Relaxed point defects in AgInMg2S4 (Pmn21)

Each is one defect in a periodic cell, named by the atoms that it adds and removes. Nearby atoms may have rearranged, and its site needn't be the most stable one. Unless it was free, the lattice is the bulk crystal's, which may come from another functional.

One S vacancy (Ag6In6Mg12S23, charge +2), loosely relaxed in r2SCAN+rVV10:
47
Lattice="0 6.9392 -6.6012 8.1669 0 -6.6012 -8.1669 -6.9392 -6.6012" pbc="T T T"
S -0.142 -1.203 -17.31
In -0.736 0.85 -16.216
S 0.06 -5.699 -14.069
S -2.042 -2.348 -14.115
S 2.033 -2.252 -14.104
S -3.937 1.147 -13.961
S -0.052 1.29 -13.964
S 6.076 4.587 -13.993
S 4.062 1.171 -13.919
Mg -1.993 -4.653 -13.337
In -4.054 -1.223 -13.27
Mg 2.044 2.309 -13.212
Ag -0.043 -1.15 -13.109
Mg -2.039 2.409 -13.095
S -1.87 -4.43 -10.895
S 4.092 -1.38 -10.764
S -4.119 -1.285 -10.799
S 6.083 2.198 -10.771
S 2.042 2.322 -10.772
S -2.011 2.405 -10.683
S -0.039 -1.062 -10.596
S 4.079 5.673 -10.647
Ag -3.777 -5.799 -9.93
Mg -6.202 -2.151 -9.938
Mg -2.059 -2.22 -9.872
Mg 6.062 4.457 -9.944
Mg 2.04 4.582 -9.854
Ag 3.994 0.981 -9.814
In 0.011 1.305 -9.843
Mg 2.04 -1.688 -9.65
Ag -3.658 0.846 -9.712
Mg -5.984 -4.63 -7.807
S -2.095 -2.31 -7.463
S 2.08 -2.331 -7.375
S 0.051 1.312 -7.367
S 2.1 4.544 -7.407
S 4.088 1.138 -7.278
Ag 0.034 5.781 -6.661
In -4.106 -1.188 -6.621
Ag -0.028 -1.102 -6.571
Mg -2.043 2.282 -6.606
In 4.104 -1.202 -6.51
Mg 2.1 2.297 -6.453
S 0.015 -1.242 -4.032
S 2.043 2.343 -3.918
In -0.082 1.086 -3.335
Mg -2.032 -2.268 -3.207

One S vacancy (Ag6In6Mg12S23, charge -2), relaxed in r2SCAN+rVV10:
47
Lattice="0 6.9392 -6.6012 8.1669 0 -6.6012 -8.1669 -6.9392 -6.6012" pbc="T T T"
S 0.016 -1.272 -17.151
In 0.458 1.181 -16.345
S 2.13 -2.41 -14.052
S 4.024 1.208 -14.1
S 6.11 4.61 -14.093
S 0.113 -5.647 -13.985
S -2.091 -2.415 -14.048
S -4.109 1.082 -13.964
S -0.061 1.275 -13.745
Mg -1.951 -4.667 -13.09
In -4.064 -1.245 -13.128
Ag 0.026 -1.21 -13.149
Mg -2.16 2.305 -13.062
Mg 2.056 2.315 -13.125
S 4.093 -1.054 -10.776
S 6.266 2.299 -10.828
S -1.754 -4.666 -10.686
S -4.06 -1.243 -10.668
S -2.708 2.354 -10.685
S 2.13 2.375 -10.721
S 4.116 5.642 -10.717
S 0.115 -1.379 -10.605
In -0.21 1.216 -10.325
Ag -5.137 1.902 -10.318
Mg 2.208 -2.407 -9.996
Ag -3.883 -5.774 -9.922
Mg -6.091 -2.394 -9.926
Mg -1.983 -2.379 -9.901
Mg 2.06 4.605 -9.881
Mg 6.15 4.563 -9.901
Ag 4.169 1.275 -9.738
S -0.016 1.278 -7.605
S 2.111 -2.355 -7.503
S -2.097 -2.36 -7.432
S 2.088 4.576 -7.426
S 4.148 1.159 -7.222
In -4.086 -1.106 -6.661
Mg 1.988 2.243 -6.671
Mg -2.036 2.258 -6.721
In 4.1 -1.232 -6.592
Ag 0.017 -1.054 -6.611
Ag 0.007 5.813 -6.467
Mg -5.997 -4.621 -6.378
S 2.082 2.249 -4.194
S -0.011 -1.221 -4.012
Mg -2.156 -2.327 -3.367
In 0.067 1.153 -3.275

One S vacancy (Ag6In6Mg12S23, charge +1, atomic moments summing to 0.6 μB), relaxed in r2SCAN+rVV10:
47
Lattice="0 6.9392 -6.6012 8.1669 0 -6.6012 -8.1669 -6.9392 -6.6012" pbc="T T T"
S -0.063 -1.28 -17.386
In -1.105 0.536 -15.977
S 0.025 -5.687 -14.113
S -2.034 -2.359 -14.128
S 2.01 -2.243 -14.119
S 6.07 4.597 -14.021
S -3.979 1.201 -13.872
S 4.08 1.172 -13.905
S 0.038 1.395 -13.911
In -4.018 -1.189 -13.274
Mg -1.981 -4.627 -13.24
Ag -0.071 -1.037 -13.169
Mg 2.088 2.338 -13.15
Mg -1.985 2.407 -13.103
S -1.787 -4.464 -10.866
S 4.062 -1.407 -10.774
S -4.084 -1.291 -10.8
S 6.052 2.203 -10.799
S 2.08 2.332 -10.711
S -2.005 2.406 -10.679
S 4.079 5.664 -10.668
S -0.038 -1.067 -10.613
Mg -6.183 -2.159 -9.968
Mg 6.12 4.483 -9.986
Ag -3.855 -5.731 -9.936
Mg -2.042 -2.3 -9.903
In 0.026 1.296 -9.871
Mg 2.052 4.605 -9.853
Ag 4.02 0.936 -9.794
Mg 2.009 -1.782 -9.669
Ag -3.65 0.843 -9.7
Mg -6.017 -4.624 -7.794
S -2.103 -2.301 -7.471
S 2.095 -2.31 -7.368
S 0.068 1.322 -7.383
S 2.133 4.57 -7.416
S 4.108 1.165 -7.274
Ag 0.041 5.806 -6.692
In -4.123 -1.199 -6.641
Ag -0.038 -1.099 -6.588
Mg -2.024 2.295 -6.629
In 4.116 -1.171 -6.511
Mg 2.112 2.323 -6.468
S 0.011 -1.237 -4.042
S 2.026 2.327 -3.936
In -0.109 1.106 -3.367
Mg -2.039 -2.265 -3.229

One S vacancy (Ag6In6Mg12S23, charge -1, atomic moments summing to 0.5 μB), loosely relaxed in r2SCAN+rVV10:
47
Lattice="0 6.9392 -6.6012 8.1669 0 -6.6012 -8.1669 -6.9392 -6.6012" pbc="T T T"
S 0.02 -1.236 -17.152
In 0.473 1.229 -16.492
S 4.021 1.199 -14.096
S 6.098 4.597 -14.089
S 0.094 -5.657 -13.971
S -2.095 -2.387 -14.033
S 2.097 -2.406 -14.027
S -4.098 1.101 -13.957
S -0.037 1.277 -13.925
Ag 0.009 -1.143 -13.177
Mg -2.098 2.293 -13.16
Mg 2.021 2.292 -13.169
Mg -1.982 -4.66 -13.132
In -4.078 -1.231 -13.129
S 4.111 -1.156 -10.772
S 6.213 2.32 -10.775
S -1.771 -4.616 -10.723
S -4.097 -1.16 -10.659
S -2.296 2.244 -10.695
S 1.963 2.345 -10.731
S 4.089 5.636 -10.736
S 0.075 -1.268 -10.607
Ag -4.96 1.783 -10.312
Mg 2.174 -2.438 -9.999
In -0.116 1.148 -9.985
Ag -3.885 -5.77 -9.926
Mg -6.101 -2.369 -9.901
Mg -2.034 -2.335 -9.92
Mg 2.041 4.618 -9.876
Mg 6.141 4.614 -9.884
Ag 4.085 1.227 -9.834
S 2.098 -2.368 -7.515
S -2.104 -2.349 -7.455
S -0.031 1.265 -7.468
S 2.084 4.574 -7.43
S 4.119 1.159 -7.28
In -4.1 -1.127 -6.663
Mg -2.091 2.285 -6.652
In 4.087 -1.218 -6.613
Ag 0.012 -1.14 -6.583
Mg 2.023 2.272 -6.616
Ag -0.001 5.789 -6.468
Mg -6.007 -4.636 -6.402
S 2.072 2.272 -4.159
S -0.007 -1.19 -4.006
Mg -2.089 -2.356 -3.354
In 0.047 1.177 -3.256

One Mg vacancy (Ag6In6Mg11S24, charge -2), loosely relaxed in r2SCAN+rVV10:
47
Lattice="0 6.9392 -6.6012 8.1669 0 -6.6012 -8.1669 -6.9392 -6.6012" pbc="T T T"
S 0.007 -1.174 -17.203
In 0.068 1.22 -16.516
S 6.097 4.595 -14.076
S 0.055 -5.599 -13.984
S 2.084 -2.443 -14.037
S -2.112 -2.346 -14.039
S -0.024 1.28 -14.012
S -4.163 1.21 -13.86
S 4.108 1.163 -13.898
Mg -1.981 -4.646 -13.204
Ag 0.076 -1.183 -13.227
In -4.081 -1.084 -13.204
Mg -2.121 2.274 -13.241
Mg 2.041 2.303 -13.247
S 1.98 -4.605 -10.835
S -2.015 2.33 -10.761
S 1.994 2.358 -10.78
S 6.184 2.356 -10.761
S -2.014 -4.634 -10.746
S -4.078 -1.296 -10.717
S 4.083 -1.269 -10.745
S 4.089 5.662 -10.74
S 0.002 -1.173 -10.62
Mg 2.047 -2.395 -9.957
Mg -2.044 -2.344 -9.911
Ag 4.087 1.143 -9.88
Ag -4.203 1.163 -9.875
In -0.012 1.182 -9.931
Mg 2.037 4.643 -9.889
Mg 6.141 4.639 -9.87
Mg -6.119 -2.331 -9.829
Ag -4.103 -5.799 -9.75
S -2.078 -2.337 -7.458
S 2.092 -2.332 -7.478
S 0.016 1.289 -7.451
S 2.096 4.599 -7.455
S 4.094 1.171 -7.317
In -4.172 -1.247 -6.655
In 4.097 -1.188 -6.61
Ag -0.005 -1.137 -6.565
Mg -2.029 2.311 -6.595
Mg 2.057 2.331 -6.587
Ag 0.01 5.905 -6.573
S 1.985 2.329 -4.169
S 0.001 -1.147 -4.013
Mg -2.044 -2.313 -3.331
In 0.004 1.211 -3.168

One In vacancy (Ag6In5Mg12S24, charge -3), relaxed in r2SCAN+rVV10:
47
Lattice="0 6.9392 -6.6012 8.1669 0 -6.6012 -8.1669 -6.9392 -6.6012" pbc="T T T"
S 0.022 -1.12 -17.132
S -0.007 -5.679 -14.059
S -2.104 -2.391 -14.077
S 2.088 -2.398 -14.081
S 6.1 4.623 -14.093
S -0.014 1.277 -13.961
S -4.103 1.155 -13.918
S 4.091 1.173 -13.914
Mg 1.961 2.276 -13.257
In -4.04 -1.183 -13.167
Ag 0.001 -1.085 -13.217
Mg -1.993 2.261 -13.233
Mg -2.006 -4.622 -13.049
S 6.152 2.349 -10.799
S 2.023 2.381 -10.764
S -1.874 -4.647 -10.722
S 1.856 -4.621 -10.739
S -4.061 -1.267 -10.7
S 4.063 -1.249 -10.736
S -2.049 2.358 -10.74
S 4.099 5.658 -10.723
S -0.003 -1.179 -10.591
Mg 2.028 -2.438 -9.956
Mg -6.198 -2.273 -9.956
In -0.014 1.19 -10.023
Ag -3.932 -5.701 -9.898
Mg -2.041 -2.454 -9.941
Ag -4.281 1.224 -9.917
Ag 4.084 1.152 -9.854
Mg 2.051 4.655 -9.898
Mg 6.242 4.691 -9.933
S 2.112 -2.326 -7.466
S 0.016 1.311 -7.495
S 2.098 4.613 -7.461
S -2.103 -2.337 -7.45
S 4.111 1.172 -7.312
In -4.123 -1.202 -6.629
In 4.098 -1.186 -6.583
Ag -0.003 -1.122 -6.615
Mg -2.033 2.325 -6.643
Mg 2.059 2.326 -6.615
Mg -6.133 -4.648 -6.466
Ag 0.011 5.805 -6.376
S 2.034 2.313 -4.179
S 0.002 -1.142 -4.035
Mg -2.055 -2.293 -3.338
In 0.003 1.245 -3.297

One In vacancy (Ag6In5Mg12S24, charge -2, atomic moments summing to 0.7 μB), relaxed in r2SCAN+rVV10:
47
Lattice="0 6.9392 -6.6012 8.1669 0 -6.6012 -8.1669 -6.9392 -6.6012" pbc="T T T"
S 0.013 -1.15 -17.169
S 0.018 -5.688 -14.069
S -2.089 -2.396 -14.062
S 2.086 -2.387 -14.064
S 6.102 4.622 -14.082
S -0.038 1.297 -14.002
S -4.101 1.158 -13.914
S 4.074 1.18 -13.925
Ag 0.004 -1.054 -13.256
In -4.043 -1.193 -13.183
Mg -2.005 2.275 -13.206
Mg 1.949 2.279 -13.246
Mg -1.975 -4.647 -13.095
S 6.163 2.33 -10.794
S 2.019 2.371 -10.759
S 1.782 -4.653 -10.734
S -1.889 -4.633 -10.708
S -4.048 -1.278 -10.707
S 4.06 -1.261 -10.728
S -2.077 2.352 -10.722
S 4.106 5.661 -10.718
S 0.015 -1.164 -10.636
Mg 2.025 -2.436 -9.954
In -0.018 1.2 -9.997
Ag -3.951 -5.712 -9.902
Mg -1.994 -2.389 -9.903
Mg -6.18 -2.255 -9.925
Ag -4.314 1.21 -9.925
Mg 2.053 4.647 -9.899
Mg 6.226 4.659 -9.923
Ag 4.09 1.147 -9.845
S 2.107 -2.336 -7.473
S 0.014 1.305 -7.482
S 2.096 4.614 -7.458
S -2.103 -2.333 -7.436
S 4.123 1.171 -7.292
In -4.12 -1.186 -6.613
In 4.093 -1.196 -6.587
Ag 0.008 -1.123 -6.614
Mg -2.04 2.321 -6.641
Mg 2.063 2.325 -6.621
Mg -6.132 -4.649 -6.48
Ag 0.012 5.815 -6.412
S 2.068 2.342 -4.168
S 0.011 -1.144 -4.039
Mg -2.049 -2.285 -3.327
In 0.02 1.234 -3.313

One interstitial S atom (Ag6In6Mg12S25, charge -2), loosely relaxed in r2SCAN+rVV10:
49
Lattice="0 6.9392 -6.6012 8.1669 0 -6.6012 -8.1669 -6.9392 -6.6012" pbc="T T T"
S -0.147 -1.164 -17.254
In -0.287 1.134 -16.328
S 2.015 -2.232 -14.159
S 6.077 4.579 -14.209
S -2.105 -2.36 -14.093
S -4.108 1.067 -14.083
S 0.084 -5.588 -14.037
S 4.058 1.123 -13.928
S -0.188 1.329 -13.88
In -4.123 -1.208 -13.25
Mg 2.007 2.281 -13.276
Mg -1.962 -4.616 -13.166
Ag -0.028 -1.111 -13.143
Mg -2.266 2.429 -13.014
S 6.244 2.425 -10.906
S -4.095 -1.293 -10.793
S 2.019 2.413 -10.822
S 4.001 5.604 -10.835
S -2.151 -4.567 -10.749
S 1.687 -4.82 -10.635
S 0.182 -1.328 -10.62
S -1.752 2.114 -10.556
S 4.088 -0.63 -10.464
Mg 2.364 -2.444 -10.119
Ag -4.212 -5.887 -9.993
Mg -1.99 -2.263 -9.942
Mg -6.206 -2.22 -9.948
Ag -4.155 1.134 -9.883
Mg 6.034 4.614 -9.93
Mg 1.929 4.652 -9.937
In 0.248 1.003 -9.84
Ag 4.16 1.714 -9.665
S 2.134 -2.395 -7.612
S -2.04 -2.251 -7.544
S 2.013 4.592 -7.483
S 0.098 1.188 -7.365
S 4.123 1.217 -7.191
Mg -2.031 2.273 -6.773
In 4.09 -1.22 -6.727
Mg 2.051 2.336 -6.561
Ag -0.095 5.876 -6.606
Mg -5.958 -4.499 -6.48
Ag 0.09 -1.281 -6.544
In -4.089 -1.24 -6.401
S -4.102 -3.444 -5.138
S 1.936 2.402 -4.145
S -0.124 -1.177 -4.007
Mg -2.333 -2.392 -3.518
In -0.05 1.187 -3.304

One interstitial S atom (Ag6In6Mg12S25, charge -1, atomic moments summing to 0.7 μB), loosely relaxed in r2SCAN+rVV10:
49
Lattice="0 6.9392 -6.6012 8.1669 0 -6.6012 -8.1669 -6.9392 -6.6012" pbc="T T T"
S -0.13 -1.206 -17.251
In -0.313 1.082 -16.344
S 6.065 4.599 -14.182
S -2.124 -2.366 -14.087
S 2.018 -2.25 -14.133
S 0.069 -5.593 -14.039
S -4.108 1.14 -13.971
S 4.062 1.18 -14.043
S -0.187 1.318 -13.904
Mg 2 2.27 -13.304
Mg -1.989 -4.636 -13.177
In -4.121 -1.188 -13.225
Ag -0.055 -1.114 -13.155
Mg -2.22 2.453 -12.99
S 6.247 2.376 -10.909
S -2.164 -4.592 -10.753
S -4.091 -1.239 -10.761
S 2.042 2.359 -10.835
S 4.007 5.605 -10.777
S 1.653 -4.818 -10.648
S 0.131 -1.339 -10.626
S 4.064 -0.68 -10.649
S -1.691 2.166 -10.572
Mg 2.258 -2.451 -10.057
Ag -4.111 1.301 -10.043
Ag -4.193 -5.889 -9.889
Mg -2.027 -2.294 -9.94
Mg -6.178 -2.238 -9.947
Mg 1.936 4.61 -9.923
Mg 6.049 4.577 -9.926
In 0.258 0.972 -9.839
Ag 4.172 1.627 -9.713
S 2.112 -2.381 -7.578
S -2.066 -2.268 -7.523
S 2.033 4.592 -7.472
S 0.101 1.193 -7.378
S 4.115 1.168 -7.251
Mg -2.024 2.28 -6.784
In 4.076 -1.243 -6.655
In -4.103 -1.169 -6.577
Mg 2.069 2.327 -6.566
Ag -0.071 5.871 -6.603
Mg -6.027 -4.493 -6.462
Ag 0.058 -1.253 -6.539
S -4.1 -3.362 -4.943
S 1.981 2.386 -4.145
S -0.093 -1.174 -4.004
Mg -2.248 -2.35 -3.461
In -0.006 1.19 -3.302

One interstitial Ag atom (Ag7In6Mg12S24, charge +1), loosely relaxed in r2SCAN+rVV10:
49
Lattice="0 6.9392 -6.6012 8.1669 0 -6.6012 -8.1669 -6.9392 -6.6012" pbc="T T T"
S 0.001 -1.217 -17.228
In 0 1.101 -16.489
S 0.017 1.337 -14.051
S 0.016 -5.631 -14.021
S -2.052 -2.42 -14.046
S 2.092 -2.39 -14.039
S -3.95 1.076 -13.983
S 6.097 4.598 -14.045
S 4.078 1.15 -13.921
Mg -2.182 -4.77 -13.301
In -4.057 -1.259 -13.2
Ag 0.01 -0.995 -13.246
Mg -2.021 2.331 -13.182
Mg 2.07 2.303 -13.175
Ag 0.004 -3.429 -12.054
S -2 -4.618 -10.794
S 2.007 -4.627 -10.801
S -2.014 2.355 -10.755
S -4.088 -1.287 -10.733
S 4.082 -1.298 -10.719
S 1.989 2.34 -10.748
S 6.149 2.303 -10.748
S 4.101 5.626 -10.727
S -0.003 -1.153 -10.585
Ag -4.158 -5.854 -9.917
Mg -6.122 -2.332 -9.892
Mg -2.07 -2.305 -9.863
Mg 2.066 -2.316 -9.858
Ag 4.047 1.117 -9.899
In -0.017 1.235 -9.876
Mg 2.049 4.62 -9.892
Mg 6.128 4.58 -9.902
Ag -4.027 1.093 -9.843
S 2.056 -2.374 -7.438
S -2.087 -2.343 -7.446
S 3.971 1.089 -7.353
S -0.037 1.249 -7.417
S 2.086 4.587 -7.45
Mg -5.954 -4.749 -6.703
In 4.067 -1.251 -6.592
In -4.08 -1.194 -6.576
Mg -2.057 2.309 -6.591
Mg 1.99 2.302 -6.598
Ag 0.014 5.823 -6.585
Ag -0.004 -1.149 -6.53
S 1.991 2.338 -4.156
S 0.011 -1.18 -3.996
Mg -2.035 -2.302 -3.282
In -0.008 1.173 -3.311

One interstitial Mg atom (Ag6In6Mg13S24, charge +2), relaxed in r2SCAN+rVV10:
49
Lattice="0 6.9392 -6.6012 8.1669 0 -6.6012 -8.1669 -6.9392 -6.6012" pbc="T T T"
S 0.003 -1.186 -17.214
In -0.003 1.133 -16.519
S 0.026 1.451 -14.105
S 0.034 -5.554 -13.961
S -1.955 -2.46 -13.972
S 2.012 -2.419 -13.964
S -3.835 1.015 -14.049
S 6.106 4.61 -14.016
S 4.047 1.153 -13.945
Ag 0.008 -0.82 -13.26
In -4.016 -1.289 -13.156
Mg -2.013 2.36 -13.151
Mg 2.084 2.327 -13.149
Mg 0.017 -3.347 -12.274
S -1.876 -4.486 -10.937
S 1.886 -4.5 -10.941
S 4.093 -1.292 -10.695
S -4.115 -1.224 -10.692
S -0.007 -1.22 -10.664
S -2.031 2.347 -10.731
S 1.974 2.334 -10.729
S 6.162 2.316 -10.727
S 4.126 5.641 -10.691
Ag -4.053 -5.797 -10.005
Mg -6.138 -2.308 -9.854
Ag 4.058 1.132 -9.914
Ag -4.148 1.2 -9.884
In -0.028 1.213 -9.877
Mg 2.068 4.624 -9.868
Mg 6.15 4.588 -9.872
Mg -2.106 -2.257 -9.826
Mg 2.087 -2.276 -9.804
S 2.032 -2.356 -7.402
S -2.137 -2.326 -7.424
S 3.882 1.051 -7.367
S -0.063 1.222 -7.422
S 2.118 4.597 -7.421
Mg -5.828 -4.829 -6.796
Mg 5.899 2.083 -6.79
In 4.062 -1.272 -6.56
Mg -2.075 2.303 -6.591
Mg 1.942 2.309 -6.572
Ag 0.035 5.838 -6.581
In -4.119 -1.172 -6.541
Ag -0.041 -1.155 -6.48
S 2.025 2.363 -4.117
S 0.029 -1.158 -3.945
Mg -2.018 -2.297 -3.256
In 0.013 1.2 -3.293

One interstitial Mg atom (Ag6In6Mg13S24, charge +1, atomic moments summing to 0.6 μB), relaxed in r2SCAN+rVV10:
49
Lattice="0 6.9392 -6.6012 8.1669 0 -6.6012 -8.1669 -6.9392 -6.6012" pbc="T T T"
S 0.01 -1.213 -17.205
In 0.001 1.115 -16.526
S 0.029 1.453 -14.114
S 0.045 -5.556 -13.984
S -1.972 -2.477 -13.992
S 2.05 -2.435 -13.968
S -3.799 1.009 -14.033
S 6.074 4.639 -14
S 4.048 1.156 -13.945
Ag 0.012 -0.824 -13.285
Mg 2.089 2.355 -13.151
In -3.995 -1.29 -13.138
Mg -1.997 2.388 -13.114
Mg 0.026 -3.419 -12.295
S -1.904 -4.586 -10.969
S 1.926 -4.597 -10.962
S 0 -1.446 -10.796
S 1.988 2.464 -10.771
S -4.083 -1.25 -10.68
S 4.078 -1.252 -10.701
S 6.11 2.326 -10.656
S -2.069 2.421 -10.73
S 4.122 5.673 -10.704
Ag -4.008 -5.792 -9.978
Mg -2.069 -2.334 -9.875
Mg 2.085 -2.337 -9.882
Ag -4.099 1.2 -9.887
Ag 3.938 1.159 -9.918
Mg 6.128 4.607 -9.872
Mg 2.068 4.672 -9.858
Mg -6.114 -2.301 -9.838
In -0.009 1.148 -9.804
S -2.114 -2.322 -7.463
S 2.011 -2.347 -7.467
S 3.851 1.071 -7.364
S 2.123 4.628 -7.404
S -0.077 1.316 -7.21
Mg -5.804 -4.843 -6.817
Mg 5.898 2.063 -6.837
In 4.01 -1.258 -6.572
In -4.087 -1.172 -6.551
Ag 0.018 5.842 -6.575
Ag -0.035 -1.118 -6.499
Mg -2.112 2.339 -6.521
Mg 1.947 2.351 -6.511
S 2.059 2.368 -4.062
S 0.014 -1.135 -3.932
Mg -2.042 -2.277 -3.251
In 0.005 1.226 -3.339

One interstitial In atom (Ag6In7Mg12S24, charge +3), loosely relaxed in r2SCAN+rVV10:
49
Lattice="0 6.9392 -6.6012 8.1669 0 -6.6012 -8.1669 -6.9392 -6.6012" pbc="T T T"
S 0.036 -1.173 -17.255
In -0.027 1.13 -16.418
S -2.218 -2.526 -14.11
S 1.955 -2.497 -14.076
S 6.054 4.664 -14.125
S -0.153 -5.676 -14.019
S -0.099 1.118 -13.961
S -4.164 1.065 -13.861
S 3.972 1.098 -13.698
Mg 1.823 2.386 -13.385
Ag -0.138 -1.331 -13.267
Mg -2.126 2.219 -13.21
In -4.147 -1.282 -13.148
Mg -2.045 -4.662 -12.85
In 3.964 1.113 -11.123
S 6.261 2.417 -10.982
S 1.858 2.384 -10.861
S 4.01 -1.33 -10.837
S 4.043 5.585 -10.757
S 1.93 -4.606 -10.71
S -4.093 -1.382 -10.667
S -0.088 -1.225 -10.728
S -2.062 2.353 -10.736
S -2.092 -4.691 -10.496
Ag -4.159 1.061 -10.271
In -0.131 1.072 -9.955
Mg -6.168 -2.388 -9.91
Mg 1.906 -2.32 -9.935
Mg 6.151 4.794 -9.942
Ag -4.241 -5.94 -9.786
Mg -2.043 -2.37 -9.836
Mg 2.01 4.68 -9.845
Ag 5.104 2.143 -8.896
S 2.003 -2.289 -7.525
S -0.043 1.214 -7.512
S -2.042 -2.4 -7.404
S 2.007 4.565 -7.439
S 4.018 1.171 -7.051
Mg -2.063 2.345 -6.964
In -4.163 -1.444 -6.819
Mg -6.218 -4.772 -6.559
In 4.029 -1.264 -6.612
Mg 1.908 2.314 -6.592
Ag -0.029 5.811 -6.57
Ag -0.024 -1.117 -6.539
S 1.966 2.289 -4.166
S -0.022 -1.188 -4.043
Mg -2.039 -2.295 -3.332
In 0.063 1.114 -3.255

One interstitial In atom (Ag6In7Mg12S24, charge +1), loosely relaxed in r2SCAN+rVV10:
49
Lattice="0 6.9392 -6.6012 8.1669 0 -6.6012 -8.1669 -6.9392 -6.6012" pbc="T T T"
S -0.032 -1.162 -17.196
In -0.052 1.281 -16.653
Ag 0.087 -1.134 -14.47
S 0.026 1.449 -14.156
S 0.026 -5.64 -13.975
S -2.056 -2.332 -14.027
S -4.002 1.199 -13.886
S 4.18 1.21 -13.872
S 6.12 4.621 -13.948
Mg -2.044 -4.624 -13.247
In -4.012 -1.134 -13.16
Mg -1.999 2.332 -13.113
Mg 2.131 2.367 -13.114
In 1.444 -0.346 -12.144
S -2.097 -4.599 -10.815
S 2.011 -4.571 -10.79
S 4.11 -1.401 -10.688
S -4.052 -1.21 -10.7
S -2.007 2.312 -10.674
S 6.064 2.279 -10.614
S 1.896 2.399 -10.625
S 4.083 5.695 -10.644
S -0.008 -1.208 -10.195
Mg -6.087 -2.326 -10.055
Mg -2.124 -2.379 -9.85
Ag 3.838 0.967 -9.898
Mg 6.073 4.584 -9.876
Ag -4.131 -5.785 -9.804
Ag -4.149 1.171 -9.787
Mg 2.048 4.695 -9.784
Mg 2.101 -2.42 -9.672
In -0.088 1.237 -9.628
S -5.897 -2.429 -7.607
S -1.994 -2.346 -7.411
S 2.152 4.615 -7.35
S 2.144 -2.305 -7.279
S 4.101 1.163 -7.349
S 0.012 1.313 -7.203
Mg -6.07 -4.646 -6.627
In -3.946 -1.175 -6.595
Ag 0.065 5.82 -6.596
In 4.15 -1.128 -6.494
Mg 2.118 2.314 -6.543
Ag 0.029 -1.129 -6.438
Mg -2.02 2.372 -6.432
S 1.973 2.303 -4.125
S -0.006 -1.173 -3.908
Mg -1.999 -2.349 -3.179
In -0.043 1.19 -3.243

One interstitial In atom (Ag6In7Mg12S24, charge +2, atomic moments summing to 0.7 μB), loosely relaxed in r2SCAN+rVV10:
49
Lattice="0 6.9392 -6.6012 8.1669 0 -6.6012 -8.1669 -6.9392 -6.6012" pbc="T T T"
S 0.074 -1.134 -17.303
In -0.015 1.161 -16.479
S 6.04 4.616 -14.154
S -2.212 -2.481 -14.106
S 1.968 -2.488 -14.11
S -0.075 -5.699 -14.01
S -0.116 1.13 -14.022
S -4.146 1.069 -13.912
S 3.991 1.105 -13.674
Mg 1.828 2.361 -13.397
Ag -0.087 -1.293 -13.253
Mg -2.128 2.222 -13.195
In -4.161 -1.251 -13.132
Mg -2.019 -4.696 -12.955
S 3.981 -1.441 -10.865
In 3.85 1.083 -10.911
S 1.655 2.413 -10.939
S 6.469 2.55 -10.941
S 4.037 5.492 -10.792
S 1.977 -4.631 -10.712
S -4.109 -1.308 -10.659
S -0.112 -1.229 -10.716
S -2.179 2.3 -10.734
S -2.084 -4.689 -10.59
Mg 1.891 -2.343 -9.956
In -0.205 1.087 -9.954
Mg 6.205 4.848 -9.955
Mg -6.159 -2.398 -9.943
Mg -2.085 -2.383 -9.873
Mg 1.962 4.635 -9.887
Ag -4.145 -6.046 -9.829
Ag -4.193 1.069 -9.751
Ag 4.985 2.414 -8.933
S 1.99 -2.301 -7.542
S -0.044 1.209 -7.51
S 2.042 4.527 -7.466
S -2.06 -2.412 -7.441
S 4.044 1.14 -7.1
In -4.162 -1.422 -6.78
Mg -2.031 2.338 -6.794
In 4.029 -1.276 -6.654
Mg -6.17 -4.749 -6.558
Mg 1.94 2.272 -6.58
Ag -0.032 5.749 -6.637
Ag -0.048 -1.132 -6.53
S 2.076 2.262 -4.153
S -0.051 -1.149 -4.025
Mg -2.062 -2.333 -3.368
In 0.09 1.17 -3.261

S in place of one Ag atom (Ag5In6Mg12S25, charge +3), loosely relaxed in r2SCAN+rVV10:
48
Lattice="0 6.9392 -6.6012 8.1669 0 -6.6012 -8.1669 -6.9392 -6.6012" pbc="T T T"
S -0.062 -1.174 -17.089
In -0.039 1.185 -16.446
S -0.027 -5.723 -14.028
S -4.122 1.169 -13.971
S 0.018 1.416 -13.979
S 6.127 4.643 -14.045
S -2.179 -2.4 -13.948
S 4.135 1.262 -13.946
S 2.01 -2.25 -13.785
Mg -2.085 -4.752 -13.178
Mg -2.125 2.337 -13.22
Mg 2.117 2.427 -13.217
S 0.249 -1.291 -13.109
In -4.2 -1.146 -13.149
S 0.123 -1.228 -11.028
S -2.046 2.348 -10.789
S 2.124 2.342 -10.783
S 6.2 2.304 -10.783
S -2.046 -4.67 -10.735
S 1.973 -4.659 -10.733
S -4.16 -1.233 -10.685
S 4.168 -1.234 -10.708
S 4.103 5.633 -10.742
Mg -2.164 -2.382 -10.039
In 0.04 1.435 -9.975
Ag -4.157 -5.87 -9.933
Mg 2.213 -2.407 -9.939
Mg -6.198 -2.313 -9.919
Ag -4.097 1.174 -9.861
Mg 6.079 4.557 -9.856
Mg 2.058 4.653 -9.912
Ag 4.161 1.165 -9.823
S -2.155 -2.355 -7.595
S 2.048 -2.275 -7.541
S 0.002 1.202 -7.544
S 2.033 4.593 -7.456
S 4.035 1.157 -7.319
Ag -0.091 -1.187 -6.618
In 4.086 -1.192 -6.615
Mg 2.007 2.282 -6.588
Mg -1.959 2.364 -6.627
Mg -6.177 -4.814 -6.529
In -3.852 -0.981 -6.505
Ag 0.026 5.78 -6.427
S 0.025 -1.2 -4.097
S 1.981 2.356 -4.126
Mg -1.977 -2.3 -3.266
In 0.001 1.125 -3.299
